Relaxed structures: FrLuS2

In FrLuS2, a fraction x of the Lu atoms was replaced by Y. Every composition used one cell of 12 atoms with 3 of these sites, and the atoms and the lattice relaxed.

FrLuS2 (R-3m), relaxed in HSE06:
{"group": "R-3m", "cell": {"a": 4.037, "c": 24.453}, "sites": [["Fr", "3a", 0, 0, 0], ["Lu", "3b", 0, 0, 0.5], ["S", "6c", 0, 0, 0.2251]]}

FrLuS2 (R-3m), relaxed in PBEsol:
{"group": "R-3m", "cell": {"a": 3.968, "c": 24.152}, "sites": [["Fr", "3a", 0, 0, 0], ["Lu", "3b", 0, 0, 0.5], ["S", "6c", 0, 0, 0.2256]]}

FrLuS2 (R-3m), relaxed in r2SCAN:
{"group": "R-3m", "cell": {"a": 4.019, "c": 24.552}, "sites": [["Fr", "3a", 0, 0, 0], ["Lu", "3b", 0, 0, 0.5], ["S", "6c", 0, 0, 0.2248]]}

FrLuS2 (R-3m), relaxed in r2SCAN+SOC:
{"group": "R-3m", "cell": {"a": 4.015, "c": 24.539}, "sites": [["Fr", "3a", 0, 0, 0], ["Lu", "3b", 0, 0, 0.5], ["S", "6c", 0, 0, 0.2248]]}

FrLuS2 (R-3m), relaxed in HISS:
{"group": "R-3m", "cell": {"a": 4.024, "c": 24.378}, "sites": [["Fr", "3a", 0, 0, 0], ["Lu", "3b", 0, 0, 0.5], ["S", "6c", 0, 0, 0.2252]]}

Fr3YLu2S6 (C2/m), relaxed in PBEsol:
{"group": "C2/m", "cell": {"a": 6.92, "b": 11.985, "c": 8.385, "beta": 105.97}, "sites": [["Fr", "2a", 0, 0, 0], ["Fr", "4g", 0, 0.334, 0], ["Lu", "4h", 0, 0.1667, 0.5], ["S", "4i", 0.221, 0, 0.6777], ["S", "8j", 0.2285, 0.3309, 0.6781], ["Y", "2d", 0, 0.5, 0.5]]}

Fr3YLu2S6 (C2/m), relaxed in r2SCAN:
{"group": "C2/m", "cell": {"a": 7.011, "b": 12.144, "c": 8.52, "beta": 105.92}, "sites": [["Fr", "2a", 0, 0, 0], ["Fr", "4g", 0, 0.334, 0], ["Lu", "4h", 0, 0.1667, 0.5], ["S", "4i", 0.2198, 0, 0.6752], ["S", "8j", 0.2278, 0.3307, 0.6755], ["Y", "2d", 0, 0.5, 0.5]]}

Fr3YLu2S6 (C2/m), relaxed in r2SCAN+SOC:
{"group": "C2/m", "cell": {"a": 7.005, "b": 12.133, "c": 8.516, "beta": 105.91}, "sites": [["Fr", "2a", 0, 0, 0], ["Fr", "4g", 0, 0.334, 0], ["Lu", "4h", 0, 0.1667, 0.5], ["S", "4i", 0.2197, 0, 0.6753], ["S", "8j", 0.2279, 0.3306, 0.6756], ["Y", "2d", 0, 0.5, 0.5]]}

Fr3YLu2S6 (C2/m), relaxed in HISS:
{"group": "C2/m", "cell": {"a": 7.01, "b": 12.142, "c": 8.462, "beta": 106.03}, "sites": [["Fr", "2a", 0, 0, 0], ["Fr", "4g", 0, 0.3339, 0], ["Lu", "4h", 0, 0.1667, 0.5], ["S", "4i", 0.2212, 0, 0.6761], ["S", "8j", 0.2276, 0.3312, 0.6764], ["Y", "2d", 0, 0.5, 0.5]]}

Fr3Y2LuS6 (C2/m), relaxed in PBEsol:
{"group": "C2/m", "cell": {"a": 6.968, "b": 12.068, "c": 8.393, "beta": 106.07}, "sites": [["Fr", "2b", 0, 0.5, 0], ["Fr", "4g", 0, 0.1673, 0], ["Lu", "2c", 0, 0, 0.5], ["S", "4i", 0.2314, 0.5, 0.6789], ["S", "8j", 0.2237, 0.1641, 0.6785], ["Y", "4h", 0, 0.3334, 0.5]]}

Fr3Y2LuS6 (C2/m), relaxed in r2SCAN:
{"group": "C2/m", "cell": {"a": 7.061, "b": 12.23, "c": 8.534, "beta": 106.01}, "sites": [["Fr", "2b", 0, 0.5, 0], ["Fr", "4g", 0, 0.1673, 0], ["Lu", "2c", 0, 0, 0.5], ["S", "4i", 0.2307, 0.5, 0.6766], ["S", "8j", 0.2228, 0.164, 0.6763], ["Y", "4h", 0, 0.3334, 0.5]]}

Fr3Y2LuS6 (C2/m), relaxed in HISS:
{"group": "C2/m", "cell": {"a": 7.051, "b": 12.213, "c": 8.471, "beta": 106.11}, "sites": [["Fr", "2b", 0, 0.5, 0], ["Fr", "4g", 0, 0.1672, 0], ["Lu", "2c", 0, 0, 0.5], ["S", "4i", 0.2299, 0.5, 0.6772], ["S", "8j", 0.2236, 0.1646, 0.6769], ["Y", "4h", 0, 0.3334, 0.5]]}

FrYS2 (R-3m), relaxed in HSE06:
{"group": "R-3m", "cell": {"a": 4.105, "c": 24.512}, "sites": [["Fr", "3a", 0, 0, 0], ["S", "6c", 0, 0, 0.2258], ["Y", "3b", 0, 0, 0.5]]}

FrYS2 (R-3m), relaxed in PBEsol:
{"group": "R-3m", "cell": {"a": 4.05, "c": 24.216}, "sites": [["Fr", "3a", 0, 0, 0], ["S", "6c", 0, 0, 0.2265], ["Y", "3b", 0, 0, 0.5]]}

FrYS2 (R-3m), relaxed in r2SCAN:
{"group": "R-3m", "cell": {"a": 4.105, "c": 24.637}, "sites": [["Fr", "3a", 0, 0, 0], ["S", "6c", 0, 0, 0.2258], ["Y", "3b", 0, 0, 0.5]]}

FrYS2 (R-3m), relaxed in r2SCAN+SOC:
{"group": "R-3m", "cell": {"a": 4.104, "c": 24.623}, "sites": [["Fr", "3a", 0, 0, 0], ["S", "6c", 0, 0, 0.2259], ["Y", "3b", 0, 0, 0.5]]}

FrYS2 (R-3m), relaxed in HISS:
{"group": "R-3m", "cell": {"a": 4.095, "c": 24.434}, "sites": [["Fr", "3a", 0, 0, 0], ["S", "6c", 0, 0, 0.2259], ["Y", "3b", 0, 0, 0.5]]}
